Relaxed surfaces of BPd2 (Pa-3)

Miller indices refer to the conventional cell with roughly a = 5.3 Å. A slab's termination, or an adsorbate's site, needn't be the most stable one. Unless it was free, the lattice is the bulk crystal's, which may come from another functional.

A (210) slab (16 B and 32 Pd atoms), relaxed in RPBE:
48
Lattice="5.3477 0 0 0 11.9579 0 0 0 23.8463" pbc="T T F"
B 4.941 11.273 7.94
Pd 3.855 1.122 8.044
Pd 4.274 7.269 8.108
Pd 4.643 4.364 8.228
Pd 1.152 0.581 8.283
Pd 1.647 6.288 8.328
Pd 3.188 10.258 8.313
B 0.146 2.463 8.417
B 2.423 8.209 8.665
Pd 0.557 9.538 8.685
Pd 1.996 3.406 8.751
B 2.757 0.017 9.549
B 5.264 5.98 9.459
Pd 4.542 2.515 10.395
Pd 3.603 8.423 10.509
Pd 3.468 5.561 10.602
Pd 4.612 11.603 10.633
Pd 0.951 7.579 10.704
B 2.632 3.56 10.755
B 0.079 9.562 10.775
Pd 1.901 1.534 10.907
Pd 0.798 4.734 11.067
Pd 1.949 10.619 11.052
B 0 1.261 11.912
B 2.674 7.109 11.935
Pd 3.472 3.637 12.779
Pd 4.623 9.709 12.794
Pd 4.575 6.837 12.939
Pd 3.625 0.791 13.142
B 5.305 4.811 13.091
B 2.753 10.766 13.071
Pd 0.794 2.81 13.244
Pd 1.938 8.725 13.213
Pd 0.93 11.905 13.338
Pd 1.868 5.856 13.452
B 0.083 8.353 14.297
B 2.59 2.391 14.388
Pd 4.67 4.964 15.095
B 5.097 0.162 15.182
Pd 3.23 10.79 15.161
B 2.82 5.908 15.429
Pd 4.321 2.083 15.519
Pd 0.514 10.07 15.534
Pd 1.969 4.006 15.619
Pd 3.825 7.789 15.564
Pd 1.6 1.102 15.738
Pd 1.181 7.248 15.802
B 2.267 9.055 15.907

A (210) slab with H added as an adsorbate (32 B, 1 H and 64 Pd atoms), relaxed in RPBE with the first 50 atoms held:
97
Lattice="10.6955 0 0 0 11.9579 0 0 0 23.8463" pbc="T T F"
B 4.941 11.273 6.69
B 10.289 11.273 6.69
Pd 3.855 1.122 6.794
Pd 9.202 1.122 6.794
Pd 4.274 7.269 6.858
Pd 9.621 7.269 6.858
Pd 1.152 0.581 7.033
Pd 6.499 0.581 7.033
Pd 4.643 4.364 6.978
Pd 9.991 4.364 6.978
Pd 1.647 6.288 7.078
Pd 6.995 6.288 7.078
Pd 3.188 10.258 7.063
Pd 8.536 10.258 7.063
B 0.146 2.463 7.167
B 5.493 2.463 7.167
B 2.423 8.209 7.415
B 7.771 8.209 7.415
Pd 0.557 9.538 7.435
Pd 5.904 9.538 7.435
Pd 1.996 3.406 7.501
Pd 7.344 3.406 7.501
B 5.264 5.98 8.209
B 10.611 5.98 8.209
B 2.757 0.017 8.299
B 8.104 0.017 8.299
Pd 4.542 2.515 9.145
Pd 9.89 2.515 9.145
Pd 3.603 8.423 9.259
Pd 8.951 8.423 9.259
Pd 3.468 5.561 9.352
Pd 8.816 5.561 9.352
Pd 4.612 11.603 9.383
Pd 9.959 11.603 9.383
B 2.632 3.56 9.505
B 7.979 3.56 9.505
Pd 0.951 7.579 9.454
Pd 6.298 7.579 9.454
B 0.079 9.562 9.525
B 5.426 9.562 9.525
Pd 1.901 1.534 9.657
Pd 7.249 1.534 9.657
Pd 0.798 4.734 9.817
Pd 6.146 4.734 9.817
Pd 1.949 10.619 9.802
Pd 7.297 10.619 9.802
B 0 1.261 10.662
B 5.348 1.261 10.662
B 2.674 7.109 10.685
B 8.022 7.109 10.685
Pd 3.475 3.637 11.526
Pd 8.815 3.631 11.527
Pd 4.616 9.715 11.543
Pd 9.961 9.716 11.547
Pd 4.581 6.849 11.684
Pd 9.925 6.843 11.685
B 5.301 4.818 11.84
B 10.645 4.813 11.847
B 2.756 10.774 11.82
B 8.1 10.773 11.826
Pd 3.649 0.809 11.947
Pd 8.988 0.799 11.915
Pd 0.797 2.816 11.997
Pd 6.145 2.815 11.969
Pd 1.924 8.727 11.963
Pd 7.28 8.72 11.967
Pd 0.94 11.904 12.08
Pd 6.286 11.902 12.079
Pd 7.216 5.841 12.219
Pd 1.865 5.856 12.203
B 7.935 2.403 13.148
B 0.065 8.359 13.055
B 5.419 8.364 13.052
B 2.589 2.447 13.166
Pd 4.628 4.999 13.838
Pd 9.949 4.955 13.842
B 5.06 0.198 13.892
B 10.429 0.183 13.9
Pd 3.208 10.786 13.913
Pd 8.548 10.824 13.918
B 2.786 5.924 14.196
B 8.111 5.903 14.213
Pd 4.349 2.138 14.31
Pd 9.656 2.083 14.294
Pd 3.795 7.807 14.306
Pd 9.14 7.785 14.309
Pd 0.481 10.083 14.284
Pd 5.841 10.088 14.28
Pd 1.911 4.037 14.39
Pd 7.244 3.972 14.412
Pd 1.599 1.127 14.474
Pd 6.905 1.135 14.523
Pd 1.146 7.248 14.562
Pd 6.495 7.263 14.566
B 2.225 9.056 14.64
B 7.594 9.069 14.642
H 6.033 2.551 15.2

A (210) slab with H added as an adsorbate (32 B, 1 H and 64 Pd atoms), relaxed in RPBE with the first 50 atoms held:
97
Lattice="10.6955 0 0 0 11.9579 0 0 0 23.8463" pbc="T T F"
B 4.941 11.273 6.69
B 10.289 11.273 6.69
Pd 3.855 1.122 6.794
Pd 9.202 1.122 6.794
Pd 4.274 7.269 6.858
Pd 9.621 7.269 6.858
Pd 1.152 0.581 7.033
Pd 6.499 0.581 7.033
Pd 4.643 4.364 6.978
Pd 9.991 4.364 6.978
Pd 1.647 6.288 7.078
Pd 6.995 6.288 7.078
Pd 3.188 10.258 7.063
Pd 8.536 10.258 7.063
B 0.146 2.463 7.167
B 5.493 2.463 7.167
B 2.423 8.209 7.415
B 7.771 8.209 7.415
Pd 0.557 9.538 7.435
Pd 5.904 9.538 7.435
Pd 1.996 3.406 7.501
Pd 7.344 3.406 7.501
B 5.264 5.98 8.209
B 10.611 5.98 8.209
B 2.757 0.017 8.299
B 8.104 0.017 8.299
Pd 4.542 2.515 9.145
Pd 9.89 2.515 9.145
Pd 3.603 8.423 9.259
Pd 8.951 8.423 9.259
Pd 3.468 5.561 9.352
Pd 8.816 5.561 9.352
Pd 4.612 11.603 9.383
Pd 9.959 11.603 9.383
B 2.632 3.56 9.505
B 7.979 3.56 9.505
Pd 0.951 7.579 9.454
Pd 6.298 7.579 9.454
B 0.079 9.562 9.525
B 5.426 9.562 9.525
Pd 1.901 1.534 9.657
Pd 7.249 1.534 9.657
Pd 0.798 4.734 9.817
Pd 6.146 4.734 9.817
Pd 1.949 10.619 9.802
Pd 7.297 10.619 9.802
B 0 1.261 10.662
B 5.348 1.261 10.662
B 2.674 7.109 10.685
B 8.022 7.109 10.685
Pd 3.471 3.638 11.53
Pd 8.825 3.647 11.52
Pd 4.614 9.711 11.544
Pd 9.961 9.706 11.545
Pd 4.578 6.839 11.685
Pd 9.918 6.833 11.702
B 10.657 4.814 11.831
B 2.751 10.766 11.824
B 8.101 10.771 11.826
Pd 3.629 0.794 11.9
Pd 8.985 0.811 11.933
B 5.306 4.812 11.852
Pd 0.805 2.806 11.981
Pd 6.15 2.814 11.993
Pd 1.927 8.722 11.966
Pd 7.272 8.727 11.957
Pd 0.929 11.896 12.078
Pd 6.279 11.903 12.085
Pd 1.871 5.855 12.211
Pd 7.21 5.858 12.212
B 2.598 2.401 13.149
B 0.076 8.357 13.058
B 5.424 8.358 13.052
B 7.947 2.441 13.157
B 5.097 0.172 13.928
B 10.437 0.184 13.913
Pd 4.613 4.956 13.85
Pd 9.984 4.986 13.86
Pd 3.226 10.789 13.914
Pd 8.57 10.793 13.919
B 2.783 5.91 14.214
B 8.137 5.929 14.209
Pd 4.328 2.094 14.274
Pd 9.708 2.14 14.295
Pd 3.804 7.79 14.302
Pd 9.151 7.807 14.311
Pd 0.503 10.081 14.288
Pd 5.852 10.081 14.287
Pd 1.905 3.987 14.408
Pd 7.273 4.032 14.382
Pd 1.606 1.086 14.482
Pd 6.961 1.121 14.476
Pd 1.16 7.255 14.574
Pd 6.504 7.261 14.571
B 2.253 9.06 14.66
B 7.598 9.068 14.673
H 0.071 3.608 14.869

A (210) slab with S added as an adsorbate (32 B, 64 Pd and 1 S atoms), relaxed in RPBE with the first 50 atoms held:
97
Lattice="10.6955 0 0 0 11.9579 0 0 0 23.8463" pbc="T T F"
B 4.941 11.273 6.69
B 10.289 11.273 6.69
Pd 3.855 1.122 6.794
Pd 9.202 1.122 6.794
Pd 4.274 7.269 6.858
Pd 9.621 7.269 6.858
Pd 1.152 0.581 7.033
Pd 6.499 0.581 7.033
Pd 4.643 4.364 6.978
Pd 9.991 4.364 6.978
Pd 1.647 6.288 7.078
Pd 6.995 6.288 7.078
Pd 3.188 10.258 7.063
Pd 8.536 10.258 7.063
B 0.146 2.463 7.167
B 5.493 2.463 7.167
B 2.423 8.209 7.415
B 7.771 8.209 7.415
Pd 0.557 9.538 7.435
Pd 5.904 9.538 7.435
Pd 1.996 3.406 7.501
Pd 7.344 3.406 7.501
B 5.264 5.98 8.209
B 10.611 5.98 8.209
B 2.757 0.017 8.299
B 8.104 0.017 8.299
Pd 4.542 2.515 9.145
Pd 9.89 2.515 9.145
Pd 3.603 8.423 9.259
Pd 8.951 8.423 9.259
Pd 3.468 5.561 9.352
Pd 8.816 5.561 9.352
Pd 4.612 11.603 9.383
Pd 9.959 11.603 9.383
B 2.632 3.56 9.505
B 7.979 3.56 9.505
Pd 0.951 7.579 9.454
Pd 6.298 7.579 9.454
B 0.079 9.562 9.525
B 5.426 9.562 9.525
Pd 1.901 1.534 9.657
Pd 7.249 1.534 9.657
Pd 0.798 4.734 9.817
Pd 6.146 4.734 9.817
Pd 1.949 10.619 9.802
Pd 7.297 10.619 9.802
B 0 1.261 10.662
B 5.348 1.261 10.662
B 2.674 7.109 10.685
B 8.022 7.109 10.685
Pd 3.433 3.648 11.532
Pd 8.779 3.635 11.53
Pd 9.996 9.709 11.549
Pd 4.636 9.717 11.554
Pd 4.559 6.842 11.695
Pd 9.888 6.798 11.747
B 5.287 4.809 11.823
B 10.627 4.8 11.846
B 2.769 10.769 11.819
B 8.115 10.759 11.808
Pd 3.652 0.799 11.879
Pd 9.011 0.787 11.924
Pd 0.762 2.819 11.999
Pd 6.092 2.801 11.997
Pd 1.959 8.726 11.971
Pd 7.306 8.727 11.963
Pd 0.978 11.926 12.101
Pd 6.306 11.908 12.083
Pd 1.852 5.865 12.192
Pd 7.193 5.86 12.194
B 0.102 8.338 13.049
B 5.467 8.334 13.036
B 2.587 2.355 13.111
B 7.865 2.356 13.115
B 10.399 0.133 13.847
Pd 4.711 4.941 13.83
B 5.063 0.123 13.917
Pd 10.063 4.916 13.948
Pd 8.533 10.79 13.909
Pd 3.169 10.894 13.927
B 2.89 5.966 14.12
B 8.211 5.901 14.153
Pd 4.245 2.007 14.318
Pd 7.329 4.009 14.342
Pd 3.849 7.833 14.312
Pd 9.188 7.793 14.321
Pd 0.484 10.067 14.274
Pd 5.819 10.051 14.283
Pd 9.528 1.983 14.364
Pd 2.104 4.04 14.398
Pd 6.86 1.097 14.503
Pd 1.217 7.258 14.55
Pd 1.428 1.275 14.554
Pd 6.549 7.223 14.553
B 7.599 9.04 14.625
B 2.274 9.092 14.613
S 0.293 3.267 15.698

A (210) slab with S added as an adsorbate (32 B, 64 Pd and 1 S atoms), relaxed in RPBE with the first 50 atoms held:
97
Lattice="10.6955 0 0 0 11.9579 0 0 0 23.8463" pbc="T T F"
B 4.941 11.273 6.69
B 10.289 11.273 6.69
Pd 3.855 1.122 6.794
Pd 9.202 1.122 6.794
Pd 4.274 7.269 6.858
Pd 9.621 7.269 6.858
Pd 1.152 0.581 7.033
Pd 6.499 0.581 7.033
Pd 4.643 4.364 6.978
Pd 9.991 4.364 6.978
Pd 1.647 6.288 7.078
Pd 6.995 6.288 7.078
Pd 3.188 10.258 7.063
Pd 8.536 10.258 7.063
B 0.146 2.463 7.167
B 5.493 2.463 7.167
B 2.423 8.209 7.415
B 7.771 8.209 7.415
Pd 0.557 9.538 7.435
Pd 5.904 9.538 7.435
Pd 1.996 3.406 7.501
Pd 7.344 3.406 7.501
B 5.264 5.98 8.209
B 10.611 5.98 8.209
B 2.757 0.017 8.299
B 8.104 0.017 8.299
Pd 4.542 2.515 9.145
Pd 9.89 2.515 9.145
Pd 3.603 8.423 9.259
Pd 8.951 8.423 9.259
Pd 3.468 5.561 9.352
Pd 8.816 5.561 9.352
Pd 4.612 11.603 9.383
Pd 9.959 11.603 9.383
B 2.632 3.56 9.505
B 7.979 3.56 9.505
Pd 0.951 7.579 9.454
Pd 6.298 7.579 9.454
B 0.079 9.562 9.525
B 5.426 9.562 9.525
Pd 1.901 1.534 9.657
Pd 7.249 1.534 9.657
Pd 0.798 4.734 9.817
Pd 6.146 4.734 9.817
Pd 1.949 10.619 9.802
Pd 7.297 10.619 9.802
B 0 1.261 10.662
B 5.348 1.261 10.662
B 2.674 7.109 10.685
B 8.022 7.109 10.685
Pd 3.455 3.633 11.534
Pd 8.807 3.639 11.531
Pd 4.612 9.715 11.557
Pd 9.998 9.711 11.566
Pd 4.569 6.839 11.686
Pd 9.923 6.84 11.69
B 5.292 4.809 11.833
B 10.64 4.811 11.837
B 8.118 10.752 11.81
Pd 3.629 0.78 11.899
Pd 8.972 0.786 11.883
B 2.75 10.745 11.861
Pd 0.778 2.805 12.006
Pd 6.128 2.805 11.993
Pd 1.937 8.718 11.97
Pd 7.29 8.724 11.964
Pd 0.934 11.908 12.079
Pd 6.291 11.897 12.076
Pd 1.856 5.855 12.198
Pd 7.206 5.856 12.197
B 5.422 8.36 13.045
B 2.568 2.378 13.148
B 7.929 2.38 13.128
B 0.122 8.346 13.077
Pd 4.659 4.976 13.834
Pd 10.018 4.971 13.844
B 10.435 0.139 13.889
B 5.064 0.177 13.888
Pd 8.598 10.774 13.903
Pd 3.293 10.838 13.96
B 2.804 5.934 14.159
B 8.152 5.898 14.168
Pd 4.316 2.111 14.264
Pd 9.66 2.06 14.262
Pd 3.781 7.812 14.278
Pd 9.168 7.773 14.295
Pd 0.555 10.066 14.308
Pd 5.884 10.069 14.29
Pd 1.966 4.011 14.369
Pd 7.312 3.996 14.357
Pd 1.584 1.086 14.5
Pd 6.927 1.085 14.47
Pd 6.509 7.242 14.547
Pd 1.183 7.252 14.615
B 7.617 9.037 14.654
B 2.327 8.95 15.267
S 2.25 10.406 16.258

A (210) slab with S added as an adsorbate (32 B, 64 Pd and 1 S atoms), relaxed in RPBE with the first 50 atoms held:
97
Lattice="10.6955 0 0 0 11.9579 0 0 0 23.8463" pbc="T T F"
B 4.941 11.273 6.69
B 10.289 11.273 6.69
Pd 3.855 1.122 6.794
Pd 9.202 1.122 6.794
Pd 4.274 7.269 6.858
Pd 9.621 7.269 6.858
Pd 1.152 0.581 7.033
Pd 6.499 0.581 7.033
Pd 4.643 4.364 6.978
Pd 9.991 4.364 6.978
Pd 1.647 6.288 7.078
Pd 6.995 6.288 7.078
Pd 3.188 10.258 7.063
Pd 8.536 10.258 7.063
B 0.146 2.463 7.167
B 5.493 2.463 7.167
B 2.423 8.209 7.415
B 7.771 8.209 7.415
Pd 0.557 9.538 7.435
Pd 5.904 9.538 7.435
Pd 1.996 3.406 7.501
Pd 7.344 3.406 7.501
B 5.264 5.98 8.209
B 10.611 5.98 8.209
B 2.757 0.017 8.299
B 8.104 0.017 8.299
Pd 4.542 2.515 9.145
Pd 9.89 2.515 9.145
Pd 3.603 8.423 9.259
Pd 8.951 8.423 9.259
Pd 3.468 5.561 9.352
Pd 8.816 5.561 9.352
Pd 4.612 11.603 9.383
Pd 9.959 11.603 9.383
B 2.632 3.56 9.505
B 7.979 3.56 9.505
Pd 0.951 7.579 9.454
Pd 6.298 7.579 9.454
B 0.079 9.562 9.525
B 5.426 9.562 9.525
Pd 1.901 1.534 9.657
Pd 7.249 1.534 9.657
Pd 0.798 4.734 9.817
Pd 6.146 4.734 9.817
Pd 1.949 10.619 9.802
Pd 7.297 10.619 9.802
B 0 1.261 10.662
B 5.348 1.261 10.662
B 2.674 7.109 10.685
B 8.022 7.109 10.685
Pd 3.52 3.622 11.518
Pd 8.863 3.65 11.518
Pd 4.636 9.728 11.537
Pd 9.961 9.725 11.551
Pd 9.947 6.849 11.677
Pd 4.6 6.857 11.661
B 5.321 4.824 11.831
B 10.675 4.822 11.838
B 2.75 10.766 11.776
B 8.073 10.792 11.826
Pd 3.613 0.784 11.902
Pd 8.963 0.812 11.866
Pd 0.835 2.816 11.98
Pd 6.192 2.825 11.989
Pd 1.946 8.712 11.98
Pd 7.285 8.72 11.964
Pd 0.92 11.907 12.103
Pd 1.902 5.82 12.188
Pd 7.239 5.846 12.2
Pd 6.255 11.924 12.176
B 0.076 8.358 13.042
B 5.415 8.357 13.041
B 2.609 2.425 13.134
B 8.003 2.453 13.134
Pd 4.682 5.014 13.823
Pd 10.001 4.977 13.834
Pd 3.176 10.621 13.883
Pd 8.548 10.831 13.916
B 10.52 0.151 13.965
B 5.232 0.24 14.168
Pd 9.798 2.082 14.209
Pd 4.385 2.298 14.227
B 2.806 5.873 14.179
B 8.163 5.931 14.189
Pd 3.811 7.741 14.312
Pd 9.162 7.806 14.311
Pd 0.451 10.044 14.331
Pd 5.854 10.041 14.308
Pd 1.932 4.006 14.388
Pd 7.328 4.036 14.391
Pd 1.742 1.056 14.521
Pd 7.087 1.204 14.535
Pd 1.147 7.181 14.543
Pd 6.52 7.251 14.546
B 2.193 8.96 14.613
B 7.611 9.071 14.648
S 4.061 0.271 15.607
